Relaxed structures: Fdd2 Y3Ge5(010) on P-3m1 Ge2As2Te5(0001)

3 cells of Y3Ge5(010) on 8 of Ge2As2Te5(0001), with [301] along [5-4-10]; the film is strained by +4.0% and −4.6% in the plane and +0.1% along its normal. The learned potential PET-MAD placed the film on the substrate, for up to three pairs of terminations. DFT then relaxed up to 6 Å on each side of the interface, with the rest of the substrate held and the rest of the film rigid, and the same atoms of each slab alone.

The interface (32 As, 77 Ge, 80 Te and 27 Y atoms), relaxed in r2SCAN+rVV10:
216
Lattice="-2.0555 10.6807 0 -10.2775 -3.5602 0 0 0 57.6" pbc="T T F"
Te -8.221 -2.373 6.539
Te -10.276 1.187 6.539
Te -6.165 1.187 6.539
Te -2.054 1.187 6.539
Te -8.221 4.747 6.539
Te -4.11 4.747 6.539
Te -6.165 8.308 6.539
Te -2.054 8.308 6.539
As -8.221 0.002 8.104
As -4.11 0.002 8.104
As 0.001 0.002 8.104
As -10.277 3.562 8.104
As -6.166 3.562 8.104
As -2.055 3.562 8.104
As -8.221 7.122 8.104
As -4.11 7.122 8.104
Te -10.273 -1.186 9.93
Te -6.162 -1.185 9.93
Te -8.218 2.375 9.93
Te -4.107 2.375 9.93
Te -10.273 5.935 9.93
Te -6.162 5.935 9.93
Te -2.051 5.935 9.93
Te -4.107 9.495 9.93
Ge -8.222 -2.374 11.628
Ge -10.277 1.187 11.628
Ge -6.167 1.187 11.628
Ge -2.055 1.187 11.628
Ge -8.222 4.747 11.628
Ge -4.111 4.747 11.628
Ge -6.167 8.307 11.628
Ge -2.055 8.307 11.628
Te -8.222 0 13.402
Te -4.111 0 13.402
Te 0 0 13.402
Te -10.278 3.56 13.402
Te -6.167 3.56 13.402
Te -2.055 3.56 13.402
Te -8.222 7.12 13.402
Te -4.111 7.12 13.402
Ge -10.278 -1.187 15.175
Ge -6.167 -1.187 15.175
Ge -8.222 2.373 15.175
Ge -4.111 2.373 15.175
Ge -10.278 5.934 15.175
Ge -6.167 5.934 15.175
Ge -2.055 5.934 15.175
Ge -4.111 9.494 15.175
Te -8.222 -2.374 16.876
Te -10.277 1.187 16.876
Te -6.167 1.187 16.876
Te -2.055 1.187 16.876
Te -8.222 4.747 16.876
Te -4.111 4.747 16.876
Te -6.167 8.307 16.876
Te -2.055 8.307 16.876
As -8.222 0 18.742
As -4.111 0 18.742
As 0 0 18.742
As -10.278 3.56 18.742
As -6.167 3.56 18.742
As -2.055 3.56 18.742
As -8.222 7.12 18.742
As -4.111 7.12 18.742
Te -10.278 -1.187 20.276
Te -6.167 -1.187 20.276
Te -8.222 2.373 20.276
Te -4.111 2.373 20.276
Te -10.278 5.934 20.276
Te -6.167 5.934 20.276
Te -2.055 5.934 20.276
Te -4.111 9.494 20.276
Te -8.222 -2.374 23.412
Te -10.277 1.187 23.412
Te -6.167 1.187 23.412
Te -2.055 1.187 23.412
Te -8.222 4.747 23.412
Te -4.111 4.747 23.412
Te -6.167 8.307 23.412
Te -2.055 8.307 23.412
As -8.222 0 24.946
As -4.111 0 24.946
As 0 0 24.946
As -10.278 3.56 24.946
As -6.167 3.56 24.946
As -2.055 3.56 24.946
As -8.222 7.12 24.946
As -4.111 7.12 24.946
Te -10.278 -1.187 26.812
Te -6.167 -1.187 26.812
Te -8.222 2.373 26.812
Te -4.111 2.373 26.812
Te -10.278 5.934 26.812
Te -6.167 5.934 26.812
Te -2.055 5.934 26.812
Te -4.111 9.494 26.812
Ge -8.222 -2.374 28.513
Ge -10.277 1.187 28.513
Ge -6.167 1.187 28.513
Ge -2.055 1.187 28.513
Ge -8.222 4.747 28.513
Ge -4.111 4.747 28.513
Ge -6.167 8.307 28.513
Ge -2.055 8.307 28.513
Te -8.222 0 30.287
Te -4.111 0 30.287
Te 0 0 30.287
Te -10.278 3.56 30.287
Te -6.167 3.56 30.287
Te -2.055 3.56 30.287
Te -8.222 7.12 30.287
Te -4.111 7.12 30.287
Ge -10.278 -1.187 32.06
Ge -6.167 -1.187 32.06
Ge -8.222 2.373 32.06
Ge -4.111 2.373 32.06
Ge -10.278 5.934 32.06
Ge -6.167 5.934 32.06
Ge -2.055 5.934 32.06
Ge -4.111 9.494 32.06
Te -6.156 1.182 33.727
Te -8.206 4.769 33.746
Te -6.102 8.279 33.692
Te -8.249 -2.401 33.78
Te -10.314 1.224 33.798
Te -2.054 1.201 33.85
Te -4.11 4.774 33.792
Te -2.042 8.343 33.821
As -2.116 3.776 35.449
As -8.154 -0.039 35.516
As -0.059 0.223 35.517
As -4.2 7.23 35.522
As -10.413 3.68 35.636
As -6.127 3.448 35.661
As -8.172 6.852 35.667
As -4.204 -0.019 35.757
Te -6.183 -1.306 37.116
Te -10.26 -1.043 37.051
Te -8.229 2.324 37.063
Te -6.179 5.873 37.196
Te -1.932 5.963 37.23
Te -4.259 9.569 37.294
Te -4.22 2.375 37.381
Te -10.061 5.984 37.681
Y -3.864 7.217 39.436
Ge -6.977 -0.249 39.49
Ge -4.202 4.4 39.507
Ge -1.804 9.16 39.511
Y -9.172 -2.312 39.572
Y -6.463 2.566 39.581
Ge -1.741 1.095 40.463
Ge -9.321 2.351 40.524
Ge -6.601 7.053 40.513
Y -4.218 -0.448 40.821
Y -1.497 4.298 40.811
Y -9.119 5.491 40.791
Ge -6.549 -2.209 40.934
Ge -11.414 3.694 40.92
Ge -3.791 2.511 40.99
Ge -10.342 -1.633 42.222
Ge -4.871 7.862 42.222
Y -8.104 0.182 42.317
Ge -7.621 3.147 42.254
Y -5.355 4.909 42.306
Y -2.594 9.648 42.316
Ge -5.557 1.571 42.633
Ge -2.824 6.315 42.614
Ge -10.332 7.504 42.638
Ge -3.451 -0.832 43.688
Ge -10.985 0.35 43.695
Ge -8.276 5.124 43.694
Y -2.797 1.959 43.773
Y -10.354 3.153 43.762
Y -7.593 7.903 43.77
Ge -6.664 -0.231 44.891
Ge -3.923 4.516 44.891
Ge -11.46 5.703 44.891
Y -9.381 -2.085 45.172
Ge -1.491 -0.395 45.246
Ge -9.028 0.792 45.246
Y -6.64 2.662 45.172
Ge -6.287 5.538 45.246
Y -3.899 7.408 45.172
Ge -6.593 -2.181 46.568
Y -4.228 -0.309 46.6
Ge -3.852 2.566 46.568
Ge -11.389 3.753 46.568
Y -1.488 4.438 46.6
Y -9.025 5.625 46.6
Ge -1.462 1.565 46.98
Ge -8.999 2.752 46.98
Ge -6.258 7.499 46.98
Ge -8.612 -2.677 48.012
Y -8.023 0.153 48.028
Ge -5.871 2.07 48.012
Y -5.282 4.9 48.028
Ge -3.131 6.817 48.012
Y -2.541 9.647 48.028
Ge -10.775 -0.068 49.262
Ge -8.034 4.679 49.262
Ge -5.294 9.426 49.262
Y -2.967 1.951 49.515
Y -10.504 3.138 49.515
Y -7.763 7.885 49.515
Ge -5.25 0.211 49.657
Ge -2.509 4.958 49.657
Ge -10.046 6.145 49.657
Y -9.449 -2.191 50.781
Y -6.708 2.556 50.781
Y -3.967 7.303 50.781
Ge -1.579 -0.305 50.971
Ge -9.116 0.882 50.971
Ge -6.375 5.629 50.971
Ge -7.092 -0.525 51.142
Ge -4.351 4.222 51.142
Ge -11.888 5.409 51.142

The strained slab of Fdd2 Y3Ge5(010) alone (45 Ge and 27 Y atoms), relaxed in r2SCAN+rVV10:
72
Lattice="-2.0555 10.6807 0 -10.2775 -3.5602 0 0 0 25.6" pbc="T T F"
Ge -7.033 -0.297 6.912
Ge -4.291 4.449 6.911
Ge -11.828 5.636 6.911
Y -9.179 -2.248 7.166
Y -6.437 2.499 7.166
Y -3.696 7.246 7.166
Ge -1.736 1.168 8.025
Ge -9.273 2.354 8.025
Ge -6.532 7.101 8.024
Ge -6.544 -2.169 8.41
Y -4.274 -0.386 8.425
Ge -3.804 2.578 8.411
Ge -11.34 3.764 8.411
Y -1.533 4.361 8.425
Y -9.07 5.547 8.425
Ge -10.315 -1.584 9.788
Y -8.025 0.189 9.832
Ge -7.574 3.163 9.788
Y -5.284 4.936 9.832
Ge -4.834 7.91 9.788
Y -2.543 9.683 9.832
Ge -5.503 1.625 10.183
Ge -2.763 6.373 10.182
Ge -10.299 7.559 10.182
Ge -3.404 -0.79 11.235
Ge -10.941 0.397 11.235
Ge -8.2 5.144 11.235
Y -2.766 2.013 11.296
Y -10.303 3.2 11.296
Y -7.562 7.947 11.295
Ge -6.605 -0.18 12.431
Ge -3.865 4.567 12.431
Ge -11.401 5.754 12.431
Y -9.322 -2.035 12.712
Y -6.582 2.712 12.712
Y -3.841 7.459 12.712
Ge -1.433 -0.345 12.786
Ge -8.97 0.842 12.786
Ge -6.229 5.589 12.786
Ge -6.534 -2.13 14.108
Y -4.17 -0.259 14.14
Ge -3.794 2.617 14.108
Ge -11.331 3.803 14.108
Y -1.429 4.488 14.14
Y -8.966 5.675 14.14
Ge -1.404 1.616 14.52
Ge -8.941 2.803 14.52
Ge -6.2 7.55 14.52
Ge -8.554 -2.627 15.552
Y -7.964 0.204 15.568
Ge -5.813 2.12 15.552
Y -5.223 4.95 15.568
Ge -3.072 6.867 15.552
Y -2.483 9.697 15.568
Ge -10.717 -0.017 16.801
Ge -7.976 4.73 16.801
Ge -5.235 9.477 16.801
Y -2.909 2.002 17.055
Y -10.446 3.188 17.055
Y -7.705 7.935 17.055
Ge -5.191 0.261 17.196
Ge -2.451 5.008 17.196
Ge -9.988 6.195 17.196
Y -9.39 -2.141 18.321
Y -6.65 2.606 18.321
Y -3.909 7.353 18.321
Ge -1.521 -0.254 18.511
Ge -9.058 0.932 18.511
Ge -6.317 5.679 18.511
Ge -7.033 -0.474 18.681
Ge -4.292 4.273 18.681
Ge -11.829 5.46 18.681

The interface (32 As, 77 Ge, 80 Te and 27 Y atoms), relaxed in r2SCAN+rVV10:
216
Lattice="-2.0555 10.6807 0 -10.2775 -3.5602 0 0 0 60.48" pbc="T T F"
Te -8.221 -2.373 7.772
Te -10.276 1.187 7.772
Te -6.165 1.187 7.772
Te -2.054 1.187 7.772
Te -8.221 4.747 7.772
Te -4.11 4.747 7.772
Te -6.165 8.308 7.772
Te -2.054 8.308 7.772
As -8.221 0.002 9.337
As -4.11 0.002 9.337
As 0.001 0.002 9.337
As -10.277 3.562 9.337
As -6.166 3.562 9.337
As -2.055 3.562 9.337
As -8.221 7.122 9.337
As -4.11 7.122 9.337
Te -10.273 -1.186 11.163
Te -6.162 -1.185 11.163
Te -8.218 2.375 11.163
Te -4.107 2.375 11.163
Te -10.273 5.935 11.163
Te -6.162 5.935 11.163
Te -2.051 5.935 11.163
Te -4.107 9.495 11.163
Ge -8.222 -2.374 12.861
Ge -10.277 1.187 12.861
Ge -6.167 1.187 12.861
Ge -2.055 1.187 12.861
Ge -8.222 4.747 12.861
Ge -4.111 4.747 12.861
Ge -6.167 8.307 12.861
Ge -2.055 8.307 12.861
Te -8.222 0 14.634
Te -4.111 0 14.634
Te 0 0 14.634
Te -10.278 3.56 14.634
Te -6.167 3.56 14.634
Te -2.055 3.56 14.634
Te -8.222 7.12 14.634
Te -4.111 7.12 14.634
Ge -10.278 -1.187 16.408
Ge -6.167 -1.187 16.408
Ge -8.222 2.373 16.408
Ge -4.111 2.373 16.408
Ge -10.278 5.934 16.408
Ge -6.167 5.934 16.408
Ge -2.055 5.934 16.408
Ge -4.111 9.494 16.408
Te -8.222 -2.374 18.109
Te -10.277 1.187 18.109
Te -6.167 1.187 18.109
Te -2.055 1.187 18.109
Te -8.222 4.747 18.109
Te -4.111 4.747 18.109
Te -6.167 8.307 18.109
Te -2.055 8.307 18.109
As -8.222 0 19.975
As -4.111 0 19.975
As 0 0 19.975
As -10.278 3.56 19.975
As -6.167 3.56 19.975
As -2.055 3.56 19.975
As -8.222 7.12 19.975
As -4.111 7.12 19.975
Te -10.278 -1.187 21.509
Te -6.167 -1.187 21.509
Te -8.222 2.373 21.509
Te -4.111 2.373 21.509
Te -10.278 5.934 21.509
Te -6.167 5.934 21.509
Te -2.055 5.934 21.509
Te -4.111 9.494 21.509
Te -8.222 -2.374 24.645
Te -10.277 1.187 24.645
Te -6.167 1.187 24.645
Te -2.055 1.187 24.645
Te -8.222 4.747 24.645
Te -4.111 4.747 24.645
Te -6.167 8.307 24.645
Te -2.055 8.307 24.645
As -8.222 0 26.179
As -4.111 0 26.179
As 0 0 26.179
As -10.278 3.56 26.179
As -6.167 3.56 26.179
As -2.055 3.56 26.179
As -8.222 7.12 26.179
As -4.111 7.12 26.179
Te -10.278 -1.187 28.045
Te -6.167 -1.187 28.045
Te -8.222 2.373 28.045
Te -4.111 2.373 28.045
Te -10.278 5.934 28.045
Te -6.167 5.934 28.045
Te -2.055 5.934 28.045
Te -4.111 9.494 28.045
Ge -8.222 -2.374 29.746
Ge -10.277 1.187 29.746
Ge -6.167 1.187 29.746
Ge -2.055 1.187 29.746
Ge -8.222 4.747 29.746
Ge -4.111 4.747 29.746
Ge -6.167 8.307 29.746
Ge -2.055 8.307 29.746
Te -8.222 0 31.52
Te -4.111 0 31.52
Te 0 0 31.52
Te -10.278 3.56 31.52
Te -6.167 3.56 31.52
Te -2.055 3.56 31.52
Te -8.222 7.12 31.52
Te -4.111 7.12 31.52
Ge -10.278 -1.187 33.293
Ge -6.167 -1.187 33.293
Ge -8.222 2.373 33.293
Ge -4.111 2.373 33.293
Ge -10.278 5.934 33.293
Ge -6.167 5.934 33.293
Ge -2.055 5.934 33.293
Ge -4.111 9.494 33.293
Te -8.206 -2.408 34.948
Te -10.288 1.189 34.96
Te -6.131 1.182 34.967
Te -2.062 1.196 35.001
Te -8.232 4.738 35.003
Te -4.125 4.767 35.033
Te -6.187 8.323 35.04
Te -2.083 8.321 35.043
As -8.224 -0.023 36.791
As -4.187 0.077 36.792
As -6.025 3.585 36.798
As -8.362 7.141 36.818
As -4.046 7.069 36.821
As -2.029 10.503 36.816
As -10.263 3.484 36.887
As -1.997 3.601 36.928
Te -6.189 5.886 38.32
Te -4.096 9.5 38.342
Te -6.25 -1.152 38.411
Te -8.25 2.242 38.375
Te -4.071 2.432 38.434
Te -10.319 5.866 38.435
Te -2.028 5.922 38.45
Te -10.208 -1.071 38.454
Y -9.051 0.482 41.077
Ge -8.817 3.426 41.09
Ge -6.079 8.117 41.053
Ge -9.293 -2.486 41.209
Ge -1.322 2.069 41.206
Ge -6.584 2.339 41.311
Y -6.309 5.234 41.327
Ge -3.832 7.069 41.3
Y -3.563 9.928 41.328
Ge -1.532 4.173 42.403
Ge -4.327 -0.586 42.486
Ge -9.083 5.334 42.586
Y -3.939 2.255 42.673
Y -11.458 3.445 42.672
Y -8.715 8.183 42.673
Ge -6.653 0.37 42.912
Ge -3.828 5.131 42.907
Ge -11.357 6.333 42.919
Ge -9.869 0.976 44.045
Y -10.476 -1.841 44.15
Ge -2.41 -0.185 44.126
Ge -7.153 5.754 44.147
Y -4.999 7.665 44.149
Y -7.739 2.918 44.161
Ge -7.735 -1.421 45.228
Ge -4.985 3.299 45.251
Ge -2.241 8.046 45.256
Y -2.499 4.748 45.549
Y -5.258 0.014 45.558
Ge -2.929 1.773 45.585
Ge -10.465 2.925 45.578
Y -10.042 5.935 45.584
Ge -7.738 7.712 45.601
Ge -9.439 -2.409 46.937
Ge -6.699 2.338 46.937
Ge -3.958 7.085 46.937
Y -9.013 0.597 47.005
Y -6.272 5.344 47.005
Y -3.531 10.091 47.005
Ge -1.23 2.697 47.294
Ge -8.767 3.883 47.294
Ge -6.026 8.63 47.294
Y -3.963 2.353 48.417
Y -11.5 3.54 48.417
Y -8.759 8.287 48.417
Ge -6.054 0.389 48.462
Ge -3.313 5.136 48.462
Ge -10.85 6.323 48.462
Ge -2.932 -0.204 49.535
Ge -10.469 0.982 49.535
Ge -7.728 5.729 49.535
Y -10.463 -1.93 49.87
Ge -8.102 -0.079 49.907
Y -7.723 2.817 49.87
Ge -5.361 4.667 49.907
Y -4.982 7.564 49.87
Ge -2.62 9.415 49.907
Y -5.31 -0.14 51.293
Ge -2.962 1.735 51.265
Ge -10.498 2.922 51.265
Y -2.57 4.607 51.293
Y -10.106 5.794 51.293
Ge -7.758 7.669 51.265
Ge -7.944 -1.919 51.707
Ge -5.204 2.828 51.707
Ge -2.463 7.575 51.707
Y -1.751 -0.603 52.53
Y -9.288 0.583 52.53
Y -6.547 5.33 52.53
Ge -1.116 2.229 52.796
Ge -8.653 3.416 52.796
Ge -5.912 8.163 52.796

The strained slab of Fdd2 Y3Ge5(010) alone (45 Ge and 27 Y atoms), relaxed in r2SCAN+rVV10:
72
Lattice="-2.0555 10.6807 0 -10.2775 -3.5602 0 0 0 25.6" pbc="T T F"
Ge -1.244 2.139 6.92
Ge -8.782 3.325 6.92
Ge -6.041 8.072 6.92
Ge -9.295 -2.442 7.099
Ge -6.554 2.305 7.099
Ge -3.813 7.052 7.099
Y -9.036 0.461 7.252
Y -6.295 5.208 7.252
Y -3.554 9.955 7.252
Ge -4.28 -0.636 8.371
Ge -1.539 4.111 8.372
Ge -9.076 5.298 8.371
Y -3.907 2.22 8.544
Y -11.444 3.407 8.544
Y -8.703 8.154 8.544
Ge -6.544 0.367 8.788
Ge -3.803 5.114 8.788
Ge -11.34 6.3 8.788
Y -10.472 -1.871 10.007
Ge -2.361 -0.222 10.012
Ge -9.897 0.965 10.012
Y -7.732 2.876 10.007
Ge -7.157 5.712 10.012
Y -4.991 7.623 10.007
Ge -7.723 -1.429 11.092
Ge -4.982 3.318 11.092
Ge -2.241 8.065 11.092
Y -5.23 -0.015 11.446
Y -2.489 4.732 11.446
Y -10.026 5.919 11.446
Ge -2.926 1.748 11.469
Ge -10.462 2.935 11.469
Ge -7.722 7.682 11.469
Ge -9.422 -2.426 12.816
Ge -6.681 2.321 12.816
Ge -3.94 7.068 12.816
Y -8.995 0.579 12.885
Y -6.254 5.327 12.885
Y -3.514 10.073 12.885
Ge -1.212 2.679 13.173
Ge -8.749 3.865 13.173
Ge -6.009 8.612 13.173
Ge -6.036 0.371 14.342
Y -3.946 2.335 14.296
Y -11.482 3.522 14.296
Ge -3.295 5.118 14.342
Ge -10.832 6.305 14.342
Y -8.742 8.269 14.296
Ge -2.914 -0.222 15.415
Ge -10.451 0.965 15.415
Ge -7.711 5.712 15.415
Y -10.446 -1.948 15.75
Y -7.705 2.799 15.75
Y -4.964 7.546 15.75
Ge -8.084 -0.097 15.787
Ge -5.343 4.65 15.787
Ge -2.603 9.397 15.787
Ge -2.944 1.718 17.144
Ge -10.481 2.904 17.144
Ge -7.74 7.651 17.144
Y -5.293 -0.158 17.172
Y -2.552 4.589 17.172
Y -10.089 5.776 17.172
Ge -7.927 -1.936 17.587
Ge -5.186 2.811 17.587
Ge -2.445 7.558 17.587
Y -9.27 0.565 18.41
Y -6.529 5.312 18.41
Y -3.789 10.059 18.41
Ge -1.099 2.211 18.675
Ge -8.635 3.398 18.675
Ge -5.895 8.145 18.675
